Relaxed surfaces of Ga4AsP3 (P-43m)

Miller indices refer to the conventional cell with roughly a = 5.6 Å. A slab's termination, or an adsorbate's site, needn't be the most stable one. Unless it was free, the lattice is the bulk crystal's, which may come from another functional.

A (110) slab (3 As, 12 Ga and 9 P atoms), relaxed in r2SCAN with the first 8 atoms held:
24
Lattice="5.5045 0 0 0 7.7846 0 0 0 23.7038" pbc="T T F"
Ga 1.399 0 10.928
P 2.752 1.946 10.895
Ga 1.399 3.892 10.862
P 2.752 5.838 10.895
P 0 0 12.841
Ga 4.105 1.913 12.841
As 0 3.892 12.841
Ga 4.105 5.871 12.841
P 2.892 1.978 6.837
P 2.892 5.806 6.837
Ga 1.81 0 7.391
Ga 1.716 3.892 7.426
As 5.479 0 8.936
Ga 4.074 1.986 8.898
Ga 4.074 5.799 8.898
P 5.472 3.892 8.958
Ga 1.342 0 14.839
P 2.72 1.935 14.774
P 2.72 5.85 14.774
Ga 1.381 3.892 14.88
Ga 4.481 1.963 16.291
Ga 4.481 5.822 16.291
P 0.109 3.892 16.886
As 0.16 0 17.017

A (100) slab (6 As, 24 Ga and 18 P atoms), relaxed in r2SCAN:
48
Lattice="5.5045 0 0 0 11.0091 0 0 0 30.4536" pbc="T T F"
As 4.831 10.585 6.858
P 3.145 8.883 6.989
Ga 1.273 9.752 8.297
Ga 4.037 1.266 8.484
Ga 2.158 3.277 8.532
Ga 3.837 7.387 8.593
P 0.038 2.734 9.635
P 2.767 5.497 9.55
P 2.606 0.008 9.843
P 0.111 8.272 9.769
Ga 4.173 4.158 10.987
Ga 1.446 6.835 11.059
Ga 4.084 9.611 11.076
Ga 1.337 1.44 11.163
P 2.774 2.816 12.446
As 5.452 0.008 12.509
As 0.026 5.494 12.472
P 2.764 8.224 12.474
Ga 4.069 1.431 13.876
Ga 1.424 4.115 13.889
Ga 4.129 6.899 13.873
Ga 1.388 9.601 13.855
P 2.725 0.011 15.213
P 5.503 2.755 15.222
P 2.779 5.515 15.24
P 0.002 8.259 15.232
Ga 1.376 1.395 16.581
Ga 4.116 4.096 16.598
Ga 1.436 6.935 16.577
Ga 4.08 9.619 16.565
As 0.053 5.512 17.945
P 2.74 2.719 17.98
P 2.731 8.32 18.007
As 5.479 10.998 17.982
Ga 4.167 6.944 19.291
Ga 4.059 1.331 19.395
Ga 1.42 4.107 19.377
Ga 1.331 9.662 19.467
P 2.899 5.513 20.611
P 5.394 2.768 20.685
P 5.466 8.239 20.819
P 2.737 11.001 20.903
Ga 1.668 1.882 21.861
Ga 3.347 8.782 21.922
Ga 1.467 6.77 21.969
Ga 4.232 4.248 22.156
P 2.359 3.378 23.465
As 0.673 5.08 23.595

A (331) slab (9 As, 36 Ga and 27 P atoms), relaxed in r2SCAN with the first 24 atoms held:
72
Lattice="7.7846 0 0 3.8923 16.9661 0 0 0 24.3851" pbc="T T F"
Ga 1.979 7.567 10.78
Ga 5.805 7.567 10.78
Ga 3.892 16.088 10.823
Ga 7.785 16.103 10.758
P 1.946 0.446 11.101
P 5.838 0.446 11.101
P 3.892 8.93 11.101
As 7.785 8.93 11.101
Ga 3.892 4.495 12.021
Ga 5.805 12.925 12.043
Ga 9.764 12.925 12.043
Ga 7.785 4.48 12.086
P 1.946 5.804 12.364
P 5.838 5.804 12.364
P 3.892 14.287 12.364
As 7.785 14.287 12.364
Ga 1.913 1.317 13.306
Ga 5.871 1.317 13.306
Ga 7.785 9.838 13.348
Ga 3.892 9.853 13.284
As 3.892 2.679 13.627
P 7.785 2.679 13.627
P 5.838 11.162 13.627
P 9.731 11.162 13.627
As 3.892 10.058 7.001
P 1.984 1.526 7.124
P 5.801 1.526 7.124
P 7.785 9.978 7.116
Ga 3.892 0.257 7.383
Ga 7.785 0.383 7.372
Ga 5.855 8.758 7.401
Ga 9.714 8.758 7.401
P 1.97 6.677 8.449
P 5.815 6.677 8.449
P 7.785 15.143 8.443
As 3.892 15.163 8.384
Ga 3.892 5.369 8.503
Ga 7.785 5.479 8.56
Ga 5.87 13.865 8.599
Ga 9.699 13.865 8.599
Ga 3.892 10.63 9.447
Ga 7.785 10.673 9.413
Ga 1.994 2.136 9.45
Ga 5.791 2.136 9.45
P 3.892 3.502 9.807
As 7.785 3.491 9.797
P 5.832 11.957 9.815
P 9.737 11.957 9.815
Ga 1.908 6.603 14.686
Ga 5.876 6.603 14.686
Ga 3.892 15.116 14.684
Ga 7.785 15.139 14.747
As 3.892 7.998 14.848
P 7.785 7.996 14.825
P 5.828 16.483 14.812
P 9.741 16.483 14.812
Ga 7.785 3.679 15.933
Ga 5.866 12.161 15.932
Ga 9.703 12.161 15.932
Ga 3.892 3.735 16.005
P 1.922 4.97 16.292
P 5.862 4.97 16.292
P 7.785 13.45 16.295
As 3.892 13.494 16.423
Ga 1.957 0.931 16.688
Ga 5.827 0.931 16.688
Ga 7.785 9.406 16.708
Ga 3.892 9.495 16.758
P 3.892 1.87 17.497
P 5.87 10.383 17.536
P 9.7 10.383 17.536
As 7.785 1.877 17.671

A (311) slab (14 As, 56 Ga and 42 P atoms), relaxed in r2SCAN with the first 48 atoms held:
112
Lattice="13.4833 0 0 -4.4944 14.9064 0 0 0 24.3482" pbc="T T F"
P 4.494 3.388 10.289
As 11.236 3.388 10.289
P 3.371 7.114 10.289
P 10.112 7.114 10.289
P 2.247 10.841 10.289
As 8.989 10.841 10.289
P 1.124 14.568 10.289
P 7.865 14.568 10.289
Ga 1.105 0.333 10.739
Ga 7.846 0.368 10.683
Ga 6.742 4.031 10.683
Ga 0.038 4.077 10.711
Ga -1.143 7.786 10.739
Ga 5.599 7.821 10.683
Ga -2.209 11.53 10.711
Ga 4.494 11.484 10.683
P 1.124 2.371 11.949
P 7.865 2.371 11.949
P 0 6.098 11.949
As 6.742 6.098 11.949
P -1.124 9.825 11.949
P 5.618 9.825 11.949
P -2.247 13.551 11.949
As 4.494 13.551 11.949
Ga 3.352 3.078 12.343
Ga 2.247 6.741 12.343
Ga 1.105 10.531 12.343
Ga 0 14.194 12.343
Ga 10.093 3.043 12.399
Ga 9.027 6.787 12.371
Ga 7.846 10.496 12.399
Ga 6.78 14.24 12.371
As 4.494 1.355 13.609
P 11.236 1.355 13.609
P 3.371 5.082 13.609
P 10.112 5.082 13.609
As 2.247 8.808 13.609
P 8.989 8.808 13.609
P 1.124 12.535 13.609
P 7.865 12.535 13.609
Ga 0 1.998 14.003
Ga 6.78 2.044 14.031
Ga -1.143 5.788 14.003
Ga -2.247 9.451 14.003
Ga 4.533 9.497 14.031
Ga -3.39 13.241 14.003
Ga 5.599 5.754 14.059
Ga 3.352 13.207 14.059
As 4.66 4.629 6.765
As 2.413 12.082 6.765
P 5.405 2.345 6.889
P 12.054 2.45 6.875
P 11.411 4.632 6.867
P 3.158 9.798 6.889
P 9.806 9.903 6.876
P 9.164 12.085 6.867
Ga 0.676 2.415 7.773
Ga 7.509 2.386 7.778
Ga -0.329 5.818 7.757
Ga 6.431 5.888 7.761
Ga 5.262 9.84 7.777
Ga -1.571 9.868 7.773
Ga -2.576 13.271 7.757
Ga 4.184 13.341 7.761
As 2.198 0.661 8.486
P 8.937 0.659 8.518
As -0.05 8.114 8.487
P 6.689 8.112 8.518
P 1.287 4.452 8.674
P 8.016 4.461 8.659
P -0.961 11.905 8.673
P 5.769 11.915 8.659
Ga 4.583 1.437 8.987
Ga 11.266 1.388 8.951
Ga 3.554 5.086 9.014
Ga 10.268 5.119 8.981
Ga 9.018 8.841 8.952
Ga 2.335 8.89 8.987
Ga 1.307 12.539 9.015
Ga 8.021 12.572 8.981
P 1.17 0.363 15.23
P 7.932 0.38 15.227
P 6.766 4.06 15.23
P -1.075 7.817 15.23
P 5.683 7.833 15.228
P 4.518 11.512 15.23
As 0.018 4.043 15.272
As -2.229 11.496 15.271
Ga 3.446 1.028 15.839
Ga 10.198 1.071 15.769
Ga 2.277 4.775 15.812
Ga 8.957 4.778 15.787
Ga 1.201 8.482 15.839
Ga 7.948 8.524 15.768
Ga 0.03 12.228 15.813
Ga 6.708 12.232 15.784
Ga 5.072 4.314 16.839
Ga 4.377 6.706 16.814
Ga 11.098 6.717 16.84
Ga 2.824 11.768 16.839
Ga 2.131 14.16 16.813
Ga 8.85 14.164 16.838
Ga 11.73 4.328 16.903
Ga 9.481 11.775 16.897
P 3.241 3.007 17.094
P 9.898 3.006 17.056
P 2.131 6.755 17.124
P 0.994 10.46 17.095
P 7.648 10.458 17.053
P -0.116 14.208 17.122
As 8.773 6.785 17.236
As 6.525 14.237 17.235

A (110) slab (6 As, 24 Ga and 18 P atoms), relaxed in r2SCAN:
48
Lattice="7.7846 0 0 0 11.0091 0 0 0 25.6829" pbc="T T F"
P 1.983 8.163 6.833
P 5.801 8.163 6.833
Ga 0 9.15 7.381
Ga 3.892 9.274 7.434
As 0 5.374 8.631
P 3.892 5.452 8.722
As 0 0.107 8.845
Ga 1.972 6.789 8.843
Ga 5.813 6.789 8.843
P 3.892 0.093 8.947
Ga 1.977 1.289 9.443
Ga 5.807 1.289 9.443
Ga 3.892 4.325 10.726
Ga 0 4.344 10.784
P 1.929 8.301 10.797
P 5.855 8.301 10.797
Ga 3.892 9.609 10.948
P 1.945 2.951 10.992
P 5.839 2.951 10.992
Ga 0 9.664 10.981
P 0 5.614 12.824
As 3.892 5.603 12.819
Ga 1.911 7.019 12.776
Ga 5.874 7.019 12.776
P 0 0.109 12.859
As 3.892 0.099 12.864
Ga 1.911 1.514 12.907
Ga 5.874 1.514 12.907
Ga 3.892 4.105 14.735
Ga 0 4.159 14.702
P 1.945 8.455 14.691
P 5.839 8.455 14.691
P 1.929 2.796 14.886
P 5.855 2.796 14.886
Ga 0 9.848 14.898
Ga 3.892 9.829 14.957
Ga 1.977 6.793 16.24
Ga 5.807 6.793 16.24
P 3.892 5.597 16.735
Ga 1.972 1.285 16.84
Ga 5.813 1.285 16.84
As 0 5.611 16.838
P 3.892 10.957 16.961
As 0 10.879 17.052
Ga 3.892 3.769 18.249
Ga 0 3.645 18.302
P 1.983 2.659 18.85
P 5.801 2.659 18.85
